Relaxed structures from a DFT study of a Si dangling bond (backed by one Ge, one O and one Si) near the interface of HfO2/SiO2 on Si0.5Ge0.5(001) strained to Si

They can include metastable forms and reference structures, such as a clean host or a free molecule. Learned potentials proposed many of the starting structures, and made any amorphous part.

A reaction's end (FGe40H4Hf33O130Si82, net moment 1 μB), relaxed in r2SCAN:
290
Lattice="10.8885 0 0 0 10.8885 0 1.0953 -0.3708 38.3968" pbc="T T T"
O 2.831 2.748 -0.001
O 8.295 8.125 0.043
Si 9.448 9.268 0.131
Si 4.021 3.857 0.155
Si 1.956 7.049 0.235
Si 4.02 9.434 0.218
Si 1.581 1.736 0.262
Si 7.199 6.964 0.335
Si 7.472 1.803 0.419
Si 9.104 3.613 0.426
Si 0.187 8.103 1.428
Si 2.817 0.089 1.485
Si 5.631 2.745 1.532
Ge 5.586 8.22 1.518
Si 8.463 0.04 1.562
Si 3.013 5.486 1.569
Ge 0.057 2.792 1.667
Si 8.293 5.407 1.668
Si 4.236 1.379 2.898
Si 9.744 6.788 2.924
Ge 1.523 9.514 2.873
Ge 6.998 9.599 2.93
Ge 1.535 4.195 2.966
Ge 4.303 6.838 3.02
Ge 9.734 1.316 3.101
Ge 6.912 4.087 3.052
Si 5.565 0.022 4.33
Si 2.897 2.743 4.292
Si 2.906 8.223 4.342
Si 8.365 8.167 4.281
Si 8.339 2.734 4.407
Si 0.152 5.489 4.394
Ge 0.239 10.835 4.441
Ge 5.618 5.48 4.486
Ge 6.956 1.357 5.746
Ge 1.552 6.846 5.741
Ge 1.595 1.41 5.791
Ge 4.171 4.086 5.786
Si 9.703 4.099 5.775
Ge 7.049 6.875 5.811
Ge 9.653 9.5 5.777
Si 4.252 9.554 5.761
Si 2.933 0.023 7.178
Si 8.332 0.026 7.156
Ge 5.593 2.731 7.176
Si 11.038 2.734 7.169
Si 2.881 5.502 7.175
Si 8.379 5.451 7.182
Si 5.596 8.199 7.172
Ge 11.056 8.163 7.195
Si 9.675 1.368 8.548
Ge 4.242 1.379 8.629
Ge 1.538 4.113 8.55
Ge 6.979 4.114 8.58
Si 4.25 6.822 8.559
Ge 9.684 6.807 8.63
Ge 6.998 9.547 8.566
Ge 1.544 9.567 8.583
Si 10.984 -0.004 9.945
Ge 5.652 0.014 10.032
Si 8.319 2.699 9.951
Si 2.921 2.818 9.983
Ge 11.069 5.437 10.037
Si 5.577 5.463 9.959
Si 2.922 8.182 9.951
Si 8.349 8.215 10.003
Ge 1.519 1.381 11.227
Ge 6.941 6.834 11.343
Si 4.283 4.138 11.418
Ge 9.612 4.065 11.38
Ge 1.573 6.865 11.401
Ge 4.26 9.508 11.414
Si 9.667 9.559 11.425
Ge 7.009 1.39 11.482
Si 2.897 0.101 12.639
Ge 11.001 2.627 12.705
Si 8.284 5.491 12.745
Si 5.596 2.759 12.845
Si 2.963 5.529 12.788
Si 11.045 8.211 12.777
Si 8.301 -0.054 12.902
Ge 5.629 8.142 12.906
Ge 1.536 4.069 13.976
Ge 1.597 9.623 14.037
Si 4.22 1.336 14.141
Si 9.643 6.855 14.102
Ge 6.964 4.152 14.227
Ge 9.694 1.285 14.273
Ge 6.995 9.514 14.476
Ge 3.916 6.667 14.723
Si 10.845 5.237 15.24
Si 2.611 2.521 15.368
Si 0.511 0.197 15.52
Si 8.655 3.022 15.466
Si 3.25 8.839 15.546
Si 5.038 10.469 15.506
Si 5.875 5.732 15.651
H 3.003 5.899 15.741
Si 8.252 7.843 15.765
O 1.531 1.414 15.906
O 9.794 4.147 15.899
O 7.048 6.787 16.05
F 0.729 6.028 16.399
O 3.077 3.295 16.718
O 8.049 2.34 16.81
H 5.29 0.07 16.892
O 11.169 10.291 16.937
O 2.488 8.763 17.021
O 5.32 5.226 17.083
O 8.941 8.048 17.247
Si 1.261 9.39 17.891
Si 2.593 3.376 18.264
Si 7.879 2.676 18.383
O 1.071 3.972 18.37
O 9.987 5.888 18.39
Si 5.343 4.584 18.543
Si 9.794 7.487 18.527
O 11.228 8.235 18.547
O 6.45 3.412 18.552
O 9.262 3.425 18.821
O 2.678 1.893 18.882
O 3.81 4.218 18.961
Si 10.519 4.47 18.985
O 1.928 10.264 19.074
O 7.633 1.329 19.209
O 5.933 5.596 19.663
Si 2.067 0.781 19.867
O 9.017 7.774 19.956
O 11.459 1.316 20.235
O 6.714 10.022 20.314
Si 7.589 0.491 20.578
O 10.771 4.684 20.558
O 9.169 0.203 20.868
O 2.948 0.606 21.204
Si 6.419 5.173 21.157
Si 10.428 1.027 21.42
O 7.866 4.513 21.404
Si 9.226 7.992 21.556
Hf 6.034 8.77 21.65
O 5.317 4.135 21.784
O 7.074 1.219 21.922
O 6.423 6.642 21.867
O 10.403 8.94 21.935
O 3.292 5.747 22.002
Hf 9.752 4.458 22.167
O 4.179 8.219 22.216
O 10.061 2.406 22.266
O 9.348 6.569 22.392
O 7.893 8.563 22.401
O 2.868 3.142 22.51
Si 3.92 4.353 22.534
O 1.583 7.681 22.492
O 11.124 0.28 22.68
Si 3.047 7.173 22.708
O 5.435 10.262 22.895
Hf 3.161 1.031 23.121
O 11.326 4.818 23.482
Hf 0.731 9.223 23.463
O 2.626 9.945 23.618
Hf 7.625 6.633 23.674
Hf 6.606 0.854 23.829
O 4.924 1.948 23.897
O 1.622 1.814 24.092
O 3.876 4.588 24.192
O 6.506 5.002 24.153
Hf 10.468 1.534 24.306
O 8.435 1.969 24.325
O 8.895 4.863 24.285
O 3.385 7.197 24.382
O 5.918 7.614 24.375
Hf 1.876 3.828 24.512
Hf 4.477 9.191 24.453
O 11.501 7.82 25
Hf 10.467 6.025 25.075
O 8.776 7.451 25.122
O 10.665 10.588 25.065
O 6.254 10.156 25.205
Hf 7.535 3.598 25.341
Hf 5.075 5.92 25.315
O 3.744 0.335 25.386
O 11.022 3.079 25.594
O 1.416 5.475 25.808
O 6.606 1.672 25.857
Hf 4.571 2.197 26.038
O 2.747 3.009 26.238
O 5.622 4.008 26.265
Hf 2.195 7.315 26.344
O 3.751 8.773 26.359
O 6.736 6.271 26.651
O 3.798 6.021 26.841
O 8.633 9.764 26.848
O 9.821 5.988 26.945
Hf 6.852 -0.244 27.069
Hf 8.332 7.584 27.114
Hf 10.553 10.41 27.119
O 1.482 0.771 27.174
O 8.029 3.752 27.232
O 1.315 9.116 27.199
Hf 3.051 10.474 27.23
O 9.95 1.444 27.351
Hf 0.97 2.711 27.489
O 4.72 0.895 27.675
O 6.52 8.82 27.876
Hf 6.541 4.912 28.218
O 10.007 7.944 28.347
O 1.983 6.903 28.404
O 7.292 1.131 28.507
O 10.418 3.906 28.531
O 2.266 3.792 28.65
Hf 8.906 2.487 28.699
O 4.932 3.673 28.787
Hf 3.415 5.467 28.823
O 8.053 6.17 28.877
Hf 9.984 5.847 29.08
O 5.259 6.388 29.175
O 2.801 9.721 29.194
O 10.649 10.331 29.201
Hf 0.866 8.507 29.306
Hf 5.625 1.878 29.524
O 0.953 1.862 29.67
O 7.327 3.462 29.725
Hf 5.794 8.329 29.707
O 5.44 10.487 29.985
O 3.756 1.506 30.218
O 11.098 6.932 30.441
Hf 2.384 2.966 30.525
O 9.305 1.875 30.596
O 2.937 5.11 30.709
O 7.411 8.204 30.684
Hf 3.638 10.363 30.844
Hf 10.926 0.486 30.909
O 9.561 4.664 31.058
O 4.432 8.468 31.209
O 0.943 9.357 31.214
O 5.874 2.504 31.56
Hf 7.953 3.238 31.715
O 1.973 0.854 31.922
O 1.078 3.686 31.972
Si 10.599 4.5 32.276
Si 7.735 8.399 32.255
O 3.522 3.374 32.397
O 7.097 4.923 32.393
O 9.194 7.836 32.524
Hf 11.186 7.864 32.465
O 9.904 0.089 32.599
O 2.415 7.209 32.581
O 7.484 9.946 32.629
Si 4.855 2.598 32.835
Hf 2.535 5.181 32.78
O 7.826 1.7 32.946
O 11.255 5.808 32.946
O 3.237 9.834 33.019
O 6.522 7.585 33.069
Si 8.429 0.24 33.239
O 4.287 1.112 33.206
Si 2.773 0.471 33.31
O 4.745 5.938 33.259
Hf 4.079 7.947 33.275
O 9.778 3.575 33.369
Si 6.395 5.933 33.406
O 5.458 3.319 34.169
O 11.214 8.719 34.255
O 1.943 0.772 34.625
O 2.458 5.193 34.742
O 7.203 5.835 34.821
O 8.278 0.06 34.862
Si 9.996 3.427 35.032
O 3.439 7.609 35.135
O 11.52 2.873 35.378
O 3.499 2.538 35.644
O 8.796 2.508 35.567
O 9.663 4.911 35.564
O 9.277 7.463 35.563
Si 1.97 1.95 35.75
Si 5.125 2.796 35.695
Si 10.774 8.136 35.686
O 6.205 1.563 35.828
Si 8.51 6.051 35.775
Si 2.461 6.448 35.758
Si 7.818 1.238 35.866
O 11.843 6.977 36.048
O 5.456 3.792 36.947
O 10.829 9.214 36.934
O 1.876 1.249 37.208
O 2.882 5.876 37.223
O 7.902 5.954 37.279
O 8.148 0.776 37.369
H 5.72 9.613 37.372
H 10.677 3.658 37.49
O 3.991 7.946 38.199

A reaction's end (FGe40H4Hf33O130Si82, net moment 1 μB), relaxed in r2SCAN:
290
Lattice="10.8885 0 0 0 10.8885 0 1.0953 -0.3708 38.3968" pbc="T T T"
O 8.298 8.098 0.037
Si 4.02 3.835 0.143
Si 9.447 9.247 0.119
Si 1.958 7.031 0.223
Si 4.025 9.415 0.216
Si 1.579 1.714 0.253
Si 7.197 6.942 0.328
Si 7.471 1.783 0.41
Si 9.106 3.593 0.421
Si 0.191 8.086 1.421
Si 2.819 0.069 1.482
Si 5.634 2.727 1.527
Ge 5.591 8.202 1.519
Si 8.466 0.02 1.553
Si 3.015 5.466 1.559
Ge 0.06 2.773 1.663
Si 8.295 5.387 1.665
Si 4.243 1.358 2.896
Si 9.751 6.768 2.921
Ge 1.529 9.492 2.873
Ge 7.007 9.579 2.93
Ge 1.542 4.174 2.964
Ge 4.306 6.816 3.015
Ge 9.74 1.293 3.095
Ge 6.918 4.065 3.051
Si 5.575 0.003 4.331
Si 2.908 2.724 4.292
Si 8.377 8.149 4.282
Si 2.914 8.2 4.343
Si 8.348 2.711 4.406
Si 0.161 5.47 4.394
Ge 0.248 10.817 4.441
Ge 5.626 5.463 4.484
Ge 1.563 6.825 5.748
Ge 6.971 1.335 5.751
Ge 1.608 1.39 5.792
Ge 4.182 4.068 5.789
Si 9.714 4.075 5.777
Ge 7.061 6.854 5.812
Si 4.265 9.53 5.762
Ge 9.667 9.48 5.781
Si 2.949 0.002 7.18
Si 8.348 0.004 7.164
Ge 5.613 2.719 7.175
Si 11.053 2.714 7.175
Si 8.392 5.43 7.185
Si 2.894 5.481 7.184
Ge 11.07 8.145 7.205
Si 5.612 8.179 7.178
Si 9.695 1.346 8.557
Ge 4.265 1.365 8.622
Ge 1.549 4.093 8.565
Ge 6.998 4.095 8.593
Si 4.27 6.798 8.568
Ge 9.699 6.783 8.637
Ge 1.565 9.549 8.592
Ge 7.018 9.522 8.577
Ge 5.679 0.014 10.027
Si 11.004 -0.026 9.96
Si 8.35 2.686 9.963
Si 2.943 2.792 9.984
Si 5.595 5.439 9.98
Si 2.947 8.163 9.958
Si 8.361 8.178 10.021
Ge 11.082 5.421 10.056
Ge 1.546 1.362 11.239
Ge 9.629 4.05 11.414
Si 4.297 4.104 11.433
Ge 1.596 6.849 11.413
Ge 6.979 6.787 11.378
Ge 4.298 9.505 11.395
Si 9.691 9.521 11.433
Ge 7.045 1.379 11.488
Si 2.921 0.068 12.641
Ge 11.057 2.635 12.725
Si 8.303 5.446 12.819
Si 2.984 5.512 12.804
Si 11.063 8.175 12.8
Si 8.348 -0.069 12.899
Si 5.627 2.738 12.859
Ge 5.684 8.169 12.884
Ge 1.568 4.097 14.03
Si 4.257 1.297 14.132
Ge 1.623 9.588 14.052
Si 9.701 6.805 14.157
Ge 9.758 1.249 14.255
Ge 6.959 4.101 14.315
Ge 4.237 6.868 14.346
Ge 7.042 9.51 14.463
Si 2.671 2.515 15.343
Si 10.886 5.211 15.375
Si 0.578 0.188 15.537
Si 8.687 2.926 15.475
Si 3.3 8.763 15.506
Si 5.068 10.43 15.501
Si 5.854 5.773 15.65
Si 8.277 7.822 15.752
O 1.579 1.425 15.882
O 9.795 4.071 15.903
O 7.078 6.766 16.092
O 3.135 3.276 16.703
O 8.195 2.16 16.83
H 5.301 0.022 16.895
O 2.547 8.63 16.998
O 11.335 10.335 17.008
O 5.09 5.452 17.051
O 9.014 8.076 17.21
Si 1.384 9.341 17.885
O 6.519 3.6 18.117
Si 2.637 3.328 18.242
O 10.17 5.923 18.239
Si 7.889 2.755 18.305
O 1.12 3.937 18.372
Si 5.327 4.647 18.424
Si 9.862 7.499 18.482
O 11.289 8.27 18.577
O 2.709 1.827 18.836
O 9.265 3.513 18.756
O 3.862 4.147 18.944
Si 10.563 4.498 18.935
O 2.216 10.133 19.092
O 7.462 1.607 19.324
H 3.532 9.337 19.546
O 5.946 5.554 19.606
F 4.354 8.827 19.738
Si 2.163 0.727 19.866
O 9.047 7.714 19.89
O 0.631 1.157 20.17
O 6.704 10.147 20.259
O 10.736 4.752 20.51
Si 7.564 0.594 20.568
O 9.161 0.287 20.707
Si 6.35 5.17 21.129
O 3.028 0.572 21.2
Si 10.431 1.021 21.346
O 7.807 4.535 21.398
Si 9.146 7.988 21.497
Hf 5.877 8.818 21.453
O 5.254 4.117 21.737
O 6.281 6.642 21.823
O 10.299 8.954 21.922
O 7.12 1.235 21.972
O 3.239 5.742 21.986
Hf 9.711 4.471 22.122
O 10.077 2.421 22.164
O 7.755 8.539 22.23
O 9.284 6.58 22.355
O 1.536 7.691 22.444
O 4.142 8.216 22.365
O 2.819 3.122 22.478
Si 3.866 4.336 22.506
O 11.067 0.275 22.635
Si 2.981 7.148 22.728
O 5.394 10.258 22.829
Hf 3.14 1.014 23.149
O 11.28 4.815 23.445
Hf 11.553 9.217 23.434
Hf 7.53 6.634 23.602
O 2.551 9.946 23.605
Hf 6.568 0.827 23.825
O 4.897 1.946 23.884
O 1.576 1.807 24.065
O 6.456 4.99 24.123
O 3.827 4.563 24.164
O 8.845 4.847 24.227
Hf 10.425 1.529 24.257
O 8.408 1.975 24.301
O 3.294 7.14 24.395
O 5.862 7.57 24.414
Hf 4.451 9.143 24.392
Hf 1.824 3.821 24.492
Hf 10.396 6.018 25.033
O 11.435 7.809 24.962
O 10.608 10.589 25.029
O 8.692 7.428 25.074
O 6.206 10.123 25.171
O 3.699 0.342 25.343
Hf 7.499 3.591 25.31
Hf 5.024 5.885 25.311
O 10.976 3.06 25.566
O 6.575 1.646 25.838
O 1.343 5.46 25.785
Hf 4.534 2.183 26.03
O 2.705 2.996 26.212
O 5.582 3.985 26.238
Hf 2.136 7.295 26.314
O 3.691 8.76 26.305
O 6.685 6.236 26.65
O 3.738 5.997 26.828
O 8.585 9.745 26.817
O 9.75 5.971 26.905
Hf 6.8 10.622 27.043
O 1.438 0.753 27.141
Hf 8.274 7.56 27.077
Hf 10.504 10.397 27.088
O 7.983 3.728 27.209
O 1.261 9.097 27.166
Hf 3.005 10.45 27.187
O 9.912 1.429 27.337
Hf 0.927 2.693 27.463
O 4.683 0.856 27.646
O 6.473 8.796 27.853
Hf 6.499 4.884 28.209
O 9.958 7.918 28.315
O 1.93 6.884 28.384
O 7.253 1.103 28.486
O 10.374 3.891 28.504
O 2.225 3.773 28.63
Hf 8.863 2.468 28.677
O 4.893 3.632 28.761
Hf 3.363 5.454 28.805
O 8.009 6.145 28.866
Hf 9.939 5.833 29.051
O 5.213 6.361 29.161
O 2.758 9.7 29.154
O 10.604 10.311 29.174
Hf 11.706 8.489 29.276
Hf 5.589 1.845 29.511
O 0.918 1.842 29.649
O 7.289 3.437 29.711
Hf 5.757 8.305 29.689
O 5.396 10.46 29.966
O 3.718 1.479 30.199
O 11.048 6.919 30.418
Hf 2.351 2.945 30.505
O 9.268 1.852 30.574
O 2.897 5.087 30.693
O 7.374 8.19 30.669
Hf 3.585 10.333 30.813
Hf 10.889 0.466 30.884
O 9.529 4.637 31.043
O 4.388 8.442 31.183
O 0.918 9.338 31.185
O 5.844 2.475 31.546
Hf 7.922 3.216 31.699
O 1.939 0.833 31.906
O 1.049 3.661 31.958
Si 7.704 8.382 32.239
Si 10.57 4.476 32.259
O 3.496 3.354 32.379
O 7.07 4.9 32.384
Hf 11.157 7.844 32.441
O 9.165 7.821 32.507
O 9.876 0.065 32.578
O 2.385 7.186 32.564
O 7.454 9.928 32.62
Si 4.826 2.574 32.822
Hf 2.505 5.157 32.766
O 7.803 1.681 32.935
O 11.227 5.788 32.923
O 3.205 9.812 32.996
O 6.493 7.565 33.053
Si 8.404 0.22 33.226
O 4.255 1.092 33.197
O 4.72 5.918 33.247
Si 2.743 0.45 33.292
Hf 4.05 7.927 33.253
O 9.757 3.555 33.36
Si 6.37 5.913 33.395
O 5.435 3.294 34.155
O 11.191 8.692 34.237
O 1.921 0.751 34.614
O 2.433 5.173 34.729
O 7.182 5.819 34.811
O 8.262 0.041 34.851
Si 9.979 3.408 35.021
O 3.415 7.593 35.116
O 11.503 2.852 35.371
O 3.482 2.517 35.637
O 8.78 2.489 35.56
O 9.643 4.891 35.554
O 9.257 7.444 35.554
Si 1.953 1.927 35.74
Si 5.109 2.772 35.682
Si 2.442 6.43 35.744
Si 10.756 8.114 35.671
O 6.19 1.541 35.818
Si 8.49 6.031 35.765
Si 7.804 1.218 35.858
O 11.823 6.956 36.039
O 5.446 3.77 36.934
O 10.817 9.193 36.92
O 1.868 1.228 37.202
O 2.873 5.865 37.21
O 7.89 5.936 37.273
O 8.138 0.758 37.361
H 5.728 9.595 37.372
H 10.679 3.641 37.486
O 4.001 7.925 38.193
O 3.927 2.351 38.389

A reaction's end (FGe40H4Hf33O130Si82, net moment 1 μB), relaxed in r2SCAN:
290
Lattice="10.8885 0 0 0 10.8885 0 1.0953 -0.3708 38.3968" pbc="T T T"
O 8.233 8.149 0.014
Si 3.976 3.868 0.132
Si 9.4 9.278 0.102
Si 1.535 1.746 0.243
Si 1.903 7.055 0.215
Si 3.953 9.447 0.175
Si 7.15 6.976 0.304
Si 7.426 1.816 0.397
Si 9.05 3.63 0.395
Si 0.131 8.111 1.401
Si 2.764 0.1 1.457
Si 8.418 0.055 1.533
Si 5.581 2.756 1.505
Si 2.967 5.5 1.545
Ge 5.522 8.233 1.468
Ge 10.889 2.807 1.632
Si 8.24 5.423 1.64
Ge 1.46 9.532 2.842
Si 4.177 1.395 2.866
Ge 1.473 4.215 2.928
Si 9.682 6.808 2.895
Ge 6.928 9.62 2.876
Ge 6.853 4.108 3.023
Ge 4.245 6.864 2.989
Ge 9.677 1.339 3.072
Si 2.831 2.762 4.249
Si 8.289 8.194 4.229
Si 5.503 0.038 4.289
Si 2.841 8.243 4.309
Ge 0.178 -0.032 4.41
Si 8.278 2.755 4.375
Si 10.979 5.508 4.357
Ge 5.557 5.506 4.453
Ge 6.888 1.377 5.703
Ge 4.097 4.112 5.739
Si 9.638 4.126 5.74
Ge 1.48 6.869 5.705
Ge 9.566 9.528 5.723
Si 4.185 9.579 5.722
Ge 1.529 1.44 5.754
Ge 6.98 6.915 5.77
Si 2.865 0.049 7.135
Si 8.259 0.054 7.117
Ge 5.519 2.755 7.118
Si 10.973 2.765 7.134
Si 2.808 5.521 7.134
Si 8.308 5.491 7.131
Si 5.523 8.23 7.138
Ge 10.955 8.182 7.134
Si 9.597 1.41 8.504
Ge 1.466 4.145 8.526
Ge 6.897 4.157 8.504
Si 4.17 6.845 8.512
Ge 1.436 9.596 8.498
Ge 6.924 9.582 8.533
Ge 4.173 1.414 8.579
Ge 9.606 6.832 8.599
Si 10.907 0.027 9.882
Si 2.856 2.843 9.948
Si 8.248 2.778 9.882
Si 5.495 5.474 9.906
Si 2.787 8.197 9.853
Ge 5.582 0.071 9.989
Ge 10.992 5.47 10.015
Si 8.261 8.235 9.973
Ge 1.436 1.409 11.173
Ge 6.867 6.818 11.294
Ge 4.114 9.55 11.255
Ge 6.935 1.506 11.407
Ge 9.527 4.112 11.368
Si 4.208 4.168 11.396
Ge 1.486 6.902 11.383
Si 9.595 9.598 11.36
Si 2.811 0.116 12.569
Ge 10.933 2.652 12.664
Ge 5.42 8.133 12.696
Si 8.246 0.057 12.768
Si 2.87 5.542 12.775
Si 8.206 5.526 12.771
Si 10.95 8.255 12.753
Si 5.538 2.831 12.852
Ge 1.458 4.087 13.968
Ge 6.705 9.642 14.002
Ge 1.524 9.651 13.998
Si 4.129 1.36 14.062
Si 9.557 6.923 14.119
Ge 9.642 1.297 14.234
Ge 6.91 4.205 14.31
Ge 4.106 6.89 14.344
Si 10.79 5.284 15.223
Si 2.55 2.52 15.335
Si 4.955 10.475 15.379
Si 0.458 0.202 15.514
Si 8.649 3.024 15.475
Si 3.183 8.821 15.465
Si 5.842 5.923 15.625
O 1.46 1.437 15.909
O 9.751 4.192 15.901
O 6.897 7.136 15.932
Si 8.355 7.877 15.949
H 8.263 9.353 15.917
F 0.76 6.039 16.35
H 5.381 0.02 16.74
O 3.146 3.241 16.666
O 8.212 2.226 16.827
O 11.159 10.259 16.924
O 2.466 8.716 16.959
O 5.273 5.476 17.082
O 8.955 7.601 17.43
Si 1.271 9.36 17.868
Si 2.751 3.272 18.239
O 6.653 3.607 18.288
Si 7.979 2.683 18.364
O 1.229 3.825 18.418
Si 5.447 4.665 18.458
O 10.294 5.754 18.556
O 11.267 8.217 18.575
Si 9.936 7.308 18.661
O 2.859 1.79 18.858
O 9.401 3.319 18.851
O 3.974 4.128 18.895
O 1.964 10.231 19.04
Si 10.704 4.296 19.082
O 7.524 1.45 19.285
O 5.99 5.593 19.668
Si 2.176 0.727 19.854
O 9.12 7.609 20.055
O 0.708 1.331 20.249
O 6.816 10 20.315
Si 7.66 0.491 20.573
O 9.27 0.241 20.725
O 10.922 4.463 20.663
O 3.048 0.523 21.193
Si 6.469 5.147 21.154
Si 10.516 1.008 21.387
O 7.925 4.49 21.381
Si 9.284 7.917 21.633
Hf 6.1 8.741 21.639
O 5.37 4.103 21.775
O 6.477 6.603 21.885
O 7.206 1.139 21.976
O 3.332 5.701 21.993
O 10.422 8.921 21.973
Hf 9.787 4.388 22.201
O 4.245 8.169 22.209
O 10.089 2.34 22.284
O 7.936 8.501 22.433
O 2.927 3.086 22.486
Si 3.965 4.306 22.521
O 9.427 6.512 22.487
O 1.637 7.657 22.462
O 11.189 0.24 22.649
Si 3.097 7.134 22.692
O 5.501 10.208 22.897
Hf 3.216 0.989 23.11
O 11.36 4.763 23.501
Hf 0.791 9.189 23.463
O 2.687 9.902 23.608
Hf 7.648 6.579 23.707
Hf 6.663 0.794 23.858
O 4.98 1.893 23.894
O 1.671 1.771 24.08
O 3.911 4.535 24.181
O 6.535 4.943 24.157
Hf 10.514 1.483 24.292
O 8.925 4.799 24.316
O 8.481 1.921 24.359
O 3.419 7.15 24.369
O 5.95 7.557 24.4
Hf 1.916 3.781 24.517
Hf 4.521 9.139 24.451
O 11.544 7.774 24.984
Hf 10.497 5.987 25.071
O 8.805 7.411 25.139
O 10.705 10.537 25.051
O 6.285 10.1 25.219
Hf 5.1 5.862 25.318
O 3.778 0.294 25.384
Hf 7.566 3.545 25.357
O 11.063 3.017 25.59
O 1.444 5.429 25.811
O 6.639 1.617 25.876
Hf 4.601 2.146 26.038
O 2.782 2.964 26.241
O 5.648 3.957 26.271
Hf 2.224 7.27 26.341
O 3.776 8.729 26.35
O 6.764 6.218 26.65
O 3.824 5.977 26.84
O 9.855 5.947 26.946
O 8.657 9.725 26.851
Hf 8.354 7.542 27.123
Hf 10.577 10.37 27.113
Hf 6.877 10.6 27.086
O 1.505 0.726 27.166
O 8.054 3.71 27.245
O 1.338 9.072 27.191
Hf 3.074 10.43 27.222
O 9.971 1.401 27.353
Hf 0.992 2.665 27.488
O 4.74 0.852 27.679
O 6.541 8.772 27.878
Hf 6.563 4.871 28.224
O 10.028 7.905 28.346
O 2.008 6.864 28.399
O 7.314 1.086 28.523
O 10.442 3.861 28.53
O 2.286 3.749 28.647
Hf 8.93 2.443 28.704
O 4.949 3.637 28.79
Hf 3.436 5.422 28.823
O 8.078 6.128 28.877
Hf 10.009 5.803 29.076
O 5.278 6.347 29.176
O 2.819 9.682 29.186
O 10.669 10.29 29.193
Hf 0.888 8.466 29.299
Hf 5.64 1.839 29.525
O 0.965 1.818 29.661
O 7.343 3.418 29.725
Hf 5.799 8.291 29.705
O 5.452 10.45 29.985
O 3.767 1.47 30.215
O 11.12 6.891 30.435
Hf 2.39 2.926 30.522
O 9.324 1.841 30.602
O 2.942 5.074 30.704
O 7.419 8.169 30.674
Hf 3.646 10.329 30.838
Hf 10.936 0.445 30.906
O 9.567 4.634 31.041
O 4.432 8.432 31.203
O 0.955 9.321 31.207
O 5.877 2.473 31.556
Hf 7.96 3.205 31.712
O 1.979 0.822 31.912
O 1.077 3.651 31.963
Si 7.738 8.36 32.246
Si 10.601 4.469 32.261
O 3.518 3.338 32.39
O 7.093 4.891 32.372
O 9.195 7.791 32.512
Hf 11.189 7.829 32.454
O 9.906 0.048 32.593
O 2.413 7.177 32.573
O 7.489 9.905 32.624
Si 4.855 2.567 32.827
Hf 2.535 5.148 32.772
O 7.826 1.66 32.934
O 11.255 5.774 32.938
O 3.241 9.804 33.013
O 6.517 7.549 33.052
Si 8.431 0.203 33.231
O 4.289 1.082 33.204
O 4.737 5.905 33.244
Si 2.775 0.441 33.303
O 9.763 3.55 33.348
Hf 4.077 7.916 33.267
Si 6.387 5.897 33.386
O 5.451 3.302 34.155
O 11.205 8.702 34.235
O 1.933 0.747 34.609
O 2.447 5.167 34.734
O 7.191 5.802 34.801
O 8.267 0.035 34.855
Si 9.978 3.407 35.013
O 3.43 7.582 35.124
O 11.502 2.853 35.352
O 8.774 2.491 35.545
O 9.649 4.893 35.54
O 9.261 7.445 35.536
O 3.48 2.518 35.621
Si 1.95 1.932 35.726
Si 5.106 2.78 35.678
Si 2.443 6.427 35.743
Si 10.756 8.122 35.663
Si 7.796 1.221 35.846
O 6.183 1.546 35.81
Si 8.495 6.032 35.752
O 11.825 6.964 36.028
O 5.428 3.784 36.925
O 10.8 9.206 36.905
O 1.844 1.239 37.186
O 2.85 5.86 37.213
O 7.88 5.944 37.252
H 5.643 9.627 37.325
O 8.117 0.769 37.353
H 10.627 3.672 37.46
O 3.916 7.964 38.165
O 3.872 2.397 38.376
